Relaxed surfaces of TaNb2O6 (P42/mnm)

Miller indices refer to the conventional cell with roughly a = 4.8 Å, c = 8.9 Å. A slab's termination, or an adsorbate's site, needn't be the most stable one. Unless it was free, the lattice is the bulk crystal's, which may come from another functional.

A (001) slab (8 Nb, 24 O and 4 Ta atoms), relaxed in PBEsol:
36
Lattice="4.9188 0 0 0 4.9188 0 0 0 30.8612" pbc="T T F"
O 1.384 1.384 7.453
O 3.535 3.535 7.453
Nb 0 0 7.766
Ta 2.459 2.459 8.667
O 3.828 1.091 8.953
O 1.091 3.828 8.953
Nb 0 0 10.325
O 1.496 1.496 10.281
O 3.423 3.423 10.281
O 3.929 0.99 11.853
Nb 2.459 2.459 11.855
O 0.99 3.929 11.853
O 1.382 1.382 13.174
O 3.536 3.536 13.174
Ta 0 0 13.376
Nb 2.459 2.459 14.582
O 3.885 1.034 14.728
O 1.034 3.885 14.728
O 1.426 1.426 16.134
O 3.493 3.493 16.134
Nb 0 0 16.28
Ta 2.459 2.459 17.486
O 3.842 1.077 17.688
O 1.077 3.842 17.688
Nb 0 0 19.007
O 1.47 1.47 19.008
O 3.449 3.449 19.008
Nb 2.459 2.459 20.536
O 3.955 0.963 20.58
O 0.963 3.955 20.58
O 1.368 1.368 21.908
O 3.551 3.551 21.908
Ta 0 0 22.195
Nb 2.459 2.459 23.095
O 3.844 1.075 23.408
O 1.075 3.844 23.408

A (102) slab (16 Nb, 48 O and 8 Ta atoms), relaxed in PBEsol:
72
Lattice="4.9188 0 0 0 13.1511 0 0 0 28.1608" pbc="T T F"
O 3.448 10.433 7.526
O 3.676 7.59 7.595
O 1.991 0.294 8.149
O 3.636 4.934 8.534
Nb 2.402 11.669 8.484
Ta 4.399 9.017 8.587
O 0.789 10.827 8.863
Nb 2.612 6.681 8.994
O 4.021 2.071 9.135
O 1.146 8.191 9.126
Nb 4.804 3.909 9.518
O 1.139 5.554 9.804
Ta 2.599 1.184 9.909
O 3.452 12.385 9.892
O 1.522 2.742 10.229
O 3.759 9.798 10.252
O 3.556 6.742 10.781
Nb 0.09 11.433 10.806
O 1.092 0.056 10.889
Nb 2.404 8.398 10.911
O 3.813 3.949 11.229
Ta 0.058 5.63 11.521
O 1.439 10.211 11.574
O 3.419 1.235 11.727
O 0.996 7.462 11.983
Nb 2.38 3.036 12.262
O 3.911 11.547 12.503
Nb 0.056 0.099 12.647
O 1.394 4.832 12.695
O 3.449 8.761 12.805
O 0.944 1.965 13.106
Ta 2.499 10.43 13.257
O 3.95 5.963 13.396
O 1.533 12.196 13.656
O 3.498 3.116 13.931
Nb 0.087 7.728 13.856
O 1.038 9.524 14.23
Nb 2.546 4.913 14.304
O 3.993 0.445 14.505
O 1.491 6.677 14.764
Ta 0.04 2.211 14.904
O 3.403 10.675 15.055
O 0.99 3.88 15.356
O 3.853 7.809 15.466
Nb 2.515 12.542 15.514
O 1.451 1.093 15.658
Nb 4.839 9.605 15.899
O 3.456 5.179 16.178
O 0.96 11.406 16.434
O 3.898 2.43 16.586
Ta 2.517 7.011 16.64
O 1.353 8.692 16.932
Nb 4.863 4.243 17.25
O 3.551 12.585 17.272
Nb 2.549 1.208 17.355
O 1.096 5.899 17.38
O 1.3 2.843 17.909
O 3.981 9.899 17.932
O 0.992 0.255 18.269
Ta 0.139 11.457 18.251
O 3.598 7.087 18.357
Nb 2.344 8.732 18.642
O 3.606 4.449 19.035
O 1.562 10.57 19.025
Nb 0.153 5.96 19.167
O 3.248 1.814 19.298
Ta 1.94 3.624 19.573
O 1.176 7.707 19.626
Nb 4.861 0.972 19.677
O 4.45 12.347 20.012
O 0.988 2.208 20.635
O 1.216 5.051 20.565
